Relaxed point defects in Zr3N4 (Pnma)

Each is one defect in a periodic cell, named by the atoms that it adds and removes. Nearby atoms may have rearranged, and its site needn't be the most stable one. Unless it was free, the lattice is the bulk crystal's, which may come from another functional.

One interstitial F atom (FN48Zr36, charge +1), loosely relaxed in r2SCAN:
85
Lattice="9.7969 0 0 0 9.8461 0 0 0 10.8171" pbc="T T T"
F 1.603 5.892 0.017
N 8.414 0.848 0.231
N 8.339 4.133 0.231
N 8.47 7.413 0.222
N 5.902 2.477 0.337
N 5.951 5.807 0.335
N 5.928 9.04 0.327
Zr 3.859 9.053 1.033
Zr 3.841 2.471 1.053
Zr 3.969 5.795 1.096
Zr 0.716 0.865 1.375
Zr 0.704 4.049 1.365
Zr 0.671 7.505 1.447
Zr 7.53 2.493 1.599
Zr 7.584 5.75 1.615
Zr 7.523 9.061 1.63
N 2.605 0.84 2.376
N 9.765 2.523 2.445
N 2.582 4.13 2.353
N 9.776 5.755 2.401
N 2.611 7.42 2.352
N 9.792 9.048 2.532
N 4.873 2.501 3
N 4.876 5.768 3.025
N 4.893 9.061 2.969
N 7.509 0.85 3.117
N 7.482 4.134 3.077
N 7.512 7.419 3.117
Zr 2.67 5.759 3.823
Zr 2.635 9.045 3.845
Zr 2.687 2.493 3.853
Zr 5.596 0.853 4.065
Zr 5.636 4.127 4.118
Zr 5.596 7.423 4.068
Zr 8.758 2.474 4.393
Zr 8.785 5.803 4.369
Zr 8.753 9.066 4.461
N 1.026 2.478 5.105
N 1.028 5.797 5.095
N 3.538 0.855 5.231
N 3.522 4.135 5.221
N 3.532 7.422 5.221
N 1.022 9.054 5.159
N 8.778 4.147 5.583
N 6.324 9.049 5.63
N 6.323 2.506 5.65
N 6.293 5.789 5.657
N 8.805 0.865 5.756
N 8.801 7.406 5.779
Zr 1.048 4.138 6.352
Zr 1.039 7.401 6.443
Zr 1.069 0.864 6.468
Zr 4.255 5.795 6.744
Zr 4.23 9.085 6.746
Zr 4.292 2.459 6.751
Zr 7.176 0.862 7.044
Zr 7.117 7.44 6.972
Zr 7.327 4.146 7.087
N 2.339 2.467 7.713
N 2.349 5.806 7.722
N 2.344 9.096 7.741
N 4.999 0.842 7.851
N 4.864 7.448 7.896
N 4.77 4.125 7.996
N 9.437 4.183 7.988
N 0.073 0.866 8.426
N 7.181 2.491 8.549
N 7.129 5.82 8.522
N 0.182 7.384 8.506
N 7.246 9.036 8.514
Zr 2.658 4.097 9.016
N 0.528 4.246 9.106
Zr 2.377 7.534 9.117
Zr 2.237 0.882 9.327
Zr 9.144 2.53 9.489
Zr 8.986 5.836 9.479
Zr 9.135 9.071 9.516
Zr 5.965 0.849 9.83
Zr 5.916 7.425 9.803
Zr 5.956 4.129 9.877
N 3.927 0.836 10.523
N 3.911 4.165 10.638
N 3.884 7.391 10.55
N 1.442 9.059 10.667
N 1.51 2.355 10.762

One interstitial F atom (FN48Zr36, charge +3, atomic moments summing to 1.4 μB), loosely relaxed in r2SCAN:
85
Lattice="9.7969 0 0 0 9.8461 0 0 0 10.8171" pbc="T T T"
N 8.397 0.779 0.197
N 8.387 4.086 0.175
N 8.384 7.379 0.178
N 5.909 2.445 0.275
N 5.901 5.726 0.266
N 5.858 9.011 0.255
Zr 3.801 9.026 0.922
Zr 3.858 2.444 0.974
Zr 3.852 5.719 0.964
Zr 0.762 0.914 1.199
Zr 0.748 7.239 1.172
Zr 0.677 4.082 1.326
Zr 7.545 2.446 1.543
Zr 7.539 5.713 1.535
Zr 7.432 9.006 1.518
N 2.624 0.813 2.19
F 9.624 8.945 2.179
N 2.571 4.084 2.294
N 2.529 7.411 2.281
N 0 2.426 2.413
N 9.769 5.75 2.398
N 4.836 2.454 2.921
N 4.834 5.74 2.909
N 4.861 9.02 2.918
N 7.484 4.088 3.046
N 7.504 0.774 3.072
N 7.501 7.417 3.068
Zr 2.566 2.417 3.752
Zr 2.595 5.713 3.765
Zr 2.89 8.991 3.752
Zr 5.569 0.875 4.017
Zr 5.561 4.089 4.002
Zr 5.574 7.308 4.016
N 0.817 0.061 4.14
Zr 8.766 2.443 4.366
Zr 8.742 5.75 4.352
Zr 8.351 9.034 4.51
N 0.922 8.939 4.968
N 3.513 0.795 5.144
N 0.994 2.505 5.117
N 0.989 5.779 5.08
N 3.538 7.399 5.141
N 3.473 4.108 5.162
N 6.387 9.028 5.543
N 6.257 2.467 5.564
N 6.267 5.738 5.564
N 8.764 4.112 5.669
N 8.754 7.38 5.716
N 8.754 0.834 5.758
Zr 1.009 0.88 6.444
Zr 1.012 4.132 6.393
Zr 0.991 7.354 6.442
Zr 4.197 2.469 6.693
Zr 4.203 5.722 6.701
Zr 4.222 9.022 6.725
Zr 7.123 4.098 6.935
Zr 7.128 0.842 7.026
Zr 7.14 7.362 7.022
N 2.283 9.018 7.628
N 2.282 2.438 7.682
N 2.289 5.757 7.684
N 4.924 0.816 7.799
N 4.899 4.095 7.818
N 4.929 7.383 7.804
N 0.03 7.361 8.35
N 0.043 0.824 8.357
N 0.064 4.092 8.369
N 7.192 2.474 8.467
N 7.19 5.72 8.461
N 7.199 9.021 8.473
Zr 2.285 0.802 9.144
Zr 2.289 7.389 9.141
Zr 2.272 4.096 9.159
Zr 9.087 2.471 9.422
Zr 9.075 5.726 9.417
Zr 9.103 9.027 9.449
Zr 5.915 0.813 9.771
Zr 5.929 4.084 9.762
Zr 5.913 7.362 9.771
N 3.884 0.821 10.436
N 3.867 4.085 10.473
N 3.87 7.355 10.461
N 1.385 2.418 10.617
N 1.401 5.743 10.607
N 1.419 9.011 10.563

One interstitial F atom (FN48Zr36, charge +2, atomic moments summing to 0.7 μB), loosely relaxed in r2SCAN:
85
Lattice="9.7969 0 0 0 9.8461 0 0 0 10.8171" pbc="T T T"
N 8.407 0.87 0.212
N 8.382 4.146 0.223
N 8.461 7.421 0.22
N 5.912 2.492 0.33
N 5.962 5.813 0.333
N 5.923 9.058 0.321
Zr 3.852 9.066 1.028
Zr 3.857 2.483 1.054
Zr 3.983 5.805 1.098
Zr 0.72 0.857 1.397
Zr 0.691 4.046 1.382
Zr 0.672 7.501 1.452
Zr 7.496 2.501 1.647
Zr 7.574 5.764 1.636
Zr 7.513 9.062 1.635
N 2.592 4.132 2.346
N 2.609 0.847 2.365
N 9.782 5.765 2.416
N 2.611 7.43 2.351
N 9.758 2.518 2.456
N 9.776 9.06 2.52
N 4.898 2.5 2.987
N 4.888 5.776 3.022
N 4.896 9.061 2.966
N 7.508 0.854 3.113
N 7.486 4.143 3.086
N 7.512 7.424 3.116
Zr 2.691 2.497 3.847
Zr 2.661 5.766 3.811
Zr 2.647 9.051 3.854
Zr 5.6 0.848 4.07
Zr 5.624 4.134 4.114
Zr 5.6 7.432 4.074
Zr 8.761 2.48 4.409
Zr 8.797 5.8 4.381
Zr 8.756 9.064 4.461
N 1.032 2.473 5.098
N 1.041 5.792 5.101
N 3.55 0.853 5.23
N 3.515 4.13 5.21
N 3.535 7.424 5.228
N 1.027 9.053 5.157
N 8.794 4.154 5.615
N 6.335 9.049 5.631
N 6.332 2.517 5.655
N 6.292 5.772 5.666
N 8.81 0.865 5.752
N 8.807 7.405 5.775
Zr 1.085 4.117 6.337
Zr 1.046 7.399 6.444
Zr 1.068 0.858 6.469
Zr 4.294 2.446 6.74
Zr 4.255 5.807 6.733
Zr 4.233 9.079 6.759
Zr 7.13 7.438 6.983
Zr 7.194 0.853 7.057
Zr 7.283 4.145 7.05
N 2.339 2.456 7.7
N 2.357 5.796 7.735
N 5.013 0.844 7.846
N 2.338 9.094 7.751
N 4.873 7.442 7.894
N 4.769 4.119 7.991
N 9.459 4.128 8.009
N 0.046 0.862 8.428
N 7.202 2.504 8.55
N 7.128 5.808 8.518
N 0.158 7.357 8.496
N 7.245 9.029 8.513
Zr 2.712 4.087 8.997
N 0.553 4.291 9.006
Zr 2.364 7.525 9.131
Zr 2.216 0.885 9.325
Zr 8.953 5.818 9.514
Zr 9.137 9.023 9.509
Zr 9.084 2.416 9.58
Zr 5.953 0.856 9.826
Zr 5.914 7.433 9.803
Zr 5.965 4.139 9.867
N 3.912 0.859 10.516
N 3.92 4.176 10.641
N 3.882 7.397 10.551
N 1.447 2.389 10.729
N 1.436 9.059 10.661
F 1.546 5.918 10.801

One interstitial F atom (FN96Zr72, charge -1), relaxed in r2SCAN:
169
Lattice="-9.7969 -9.8461 0 9.7969 -9.8461 0 -9.7969 0 10.8171" pbc="T T T"
N -1.395 -15.6 0.198
N -3.874 -14.062 0.192
N -1.44 -12.309 0.21
N -3.873 -10.557 0.195
N -1.394 -9.017 0.198
N 8.396 -9.032 0.196
N -1.402 -5.739 0.195
N -1.396 -2.463 0.202
N 5.905 -10.68 0.309
N -3.897 -7.352 0.305
N 5.9 -7.42 0.306
N -3.892 -4.092 0.31
Zr -5.898 -13.962 1.003
Zr 3.842 -13.943 1.011
Zr -5.899 -10.656 1.003
Zr 3.843 -10.674 1.011
Zr -5.955 -7.369 1.014
Zr 3.842 -7.402 1.014
Zr 0.66 -15.588 1.345
Zr -9.118 -9.025 1.349
Zr 0.662 -9.035 1.345
Zr 0.679 -5.753 1.349
Zr 0.701 -2.466 1.348
Zr 0.664 -12.311 1.352
Zr -2.267 -17.228 1.59
Zr -2.302 -13.931 1.593
Zr -2.303 -10.696 1.594
Zr -2.267 -7.4 1.59
Zr -2.255 -4.109 1.59
Zr -2.255 -0.826 1.59
F -3.922 -12.315 1.759
N -7.199 -12.31 2.311
N 2.565 -12.31 2.32
N -7.231 -9.003 2.319
N 2.569 -9.038 2.319
N 2.565 -5.771 2.319
N -7.229 -5.736 2.319
N -0.063 -17.231 2.44
N -0.069 -13.953 2.431
N -9.839 -10.671 2.441
N -0.068 -10.667 2.432
N -0.064 -7.39 2.44
N -0.043 -4.103 2.441
N -4.962 -17.241 2.972
N -5.04 -14.045 3.049
N 4.839 -10.672 2.965
N -5.038 -10.574 3.047
N -4.962 -7.376 2.972
N -4.959 -4.099 2.965
N -2.324 -18.874 3.08
N -2.339 -15.576 3.072
N -2.339 -9.042 3.072
N -2.324 -5.745 3.079
N -2.318 -2.463 3.08
N -2.164 -12.308 3.278
Zr -7.153 -13.962 3.796
Zr -7.153 -10.657 3.796
Zr 2.637 -10.668 3.816
Zr -7.163 -7.375 3.815
Zr 2.634 -7.396 3.815
Zr -7.159 -4.103 3.816
Zr -4.217 -12.307 3.974
Zr -4.221 -18.879 4.054
Zr -4.216 -15.611 4.083
Zr -4.218 -9.003 4.082
Zr -4.221 -5.735 4.054
Zr -4.216 -2.461 4.058
Zr -1.042 -13.916 4.403
Zr -10.836 -10.667 4.392
Zr -1.041 -10.703 4.402
Zr -10.844 -7.376 4.395
Zr -1.048 -7.397 4.395
Zr -1.039 -4.106 4.392
N -8.785 -13.953 5.109
N 1.013 -13.945 5.108
N -8.785 -10.668 5.109
N 1.013 -10.675 5.108
N -8.792 -7.377 5.103
N 1.004 -7.397 5.103
N -6.33 -15.616 5.235
N -6.296 -12.309 5.203
N -6.33 -9.003 5.234
N 3.493 -9.036 5.207
N -6.304 -5.736 5.207
N -6.292 -2.463 5.21
N -3.497 -17.239 5.608
N -3.503 -13.946 5.61
N -13.29 -10.668 5.593
N -3.505 -10.673 5.611
N -3.496 -7.38 5.608
N -3.493 -4.105 5.593
N -10.802 -12.309 5.702
N -10.8 -9.022 5.699
N -1.012 -9.026 5.716
N -10.809 -5.745 5.716
N -1.003 -5.749 5.699
N -0.979 -12.308 5.791
Zr -8.74 -15.595 6.412
Zr -8.751 -12.309 6.416
Zr 1.059 -12.309 6.439
Zr -8.741 -9.024 6.412
Zr 1.041 -9.031 6.42
Zr -8.756 -5.741 6.419
Zr -5.583 -13.946 6.742
Zr -5.582 -10.676 6.742
Zr -5.585 -17.223 6.751
Zr -5.585 -7.398 6.751
Zr -5.572 -4.106 6.753
Zr -5.572 -0.823 6.754
Zr -2.635 -15.58 7.005
Zr -12.424 -12.309 7
Zr -2.666 -12.31 6.979
Zr -12.428 -9.027 6.985
Zr -2.634 -9.038 7.004
Zr -2.631 -5.746 6.986
N -7.479 -17.235 7.733
N -7.478 -13.951 7.731
N -7.478 -10.668 7.731
N -7.478 -7.383 7.733
N -7.464 -4.102 7.735
N -7.464 -0.823 7.736
N -4.848 -15.589 7.849
N -4.861 -12.31 7.85
N -14.642 -9.027 7.826
N -4.85 -9.03 7.849
N -4.845 -5.746 7.825
N -4.829 -2.463 7.851
N -9.746 -15.592 8.37
N -9.748 -12.308 8.381
N -9.745 -9.024 8.371
N 0.057 -9.032 8.38
N -9.74 -5.738 8.38
N -9.704 -2.462 8.415
N -12.357 -13.954 8.459
N -2.578 -13.941 8.499
N -12.358 -10.662 8.46
N -2.578 -10.676 8.498
N -12.368 -7.374 8.482
N -2.572 -7.398 8.483
Zr -7.543 -18.868 9.225
Zr -7.544 -15.586 9.221
Zr -7.549 -12.305 9.221
Zr -7.543 -9.024 9.22
Zr -7.543 -5.742 9.226
Zr -7.526 -2.459 9.231
Zr -10.477 -17.232 9.469
Zr -10.486 -13.958 9.462
Zr -10.487 -10.655 9.463
Zr -0.675 -10.671 9.474
Zr -10.477 -7.381 9.469
Zr -10.471 -4.096 9.473
Zr -13.645 -12.311 9.802
Zr -3.856 -12.31 9.799
Zr -3.856 -9.053 9.804
Zr -13.668 -8.96 9.762
Zr -3.87 -5.814 9.762
Zr -13.652 -5.721 9.805
N -5.916 -15.577 10.51
N -15.681 -12.31 10.516
N -5.915 -12.31 10.51
N -15.721 -9.003 10.515
N -5.916 -9.044 10.51
N -5.924 -5.772 10.515
N -8.403 -17.228 10.617
N -8.407 -13.948 10.616
N -18.182 -10.668 10.624
N -8.406 -10.671 10.616
N -8.403 -7.391 10.618
N -8.385 -4.105 10.624
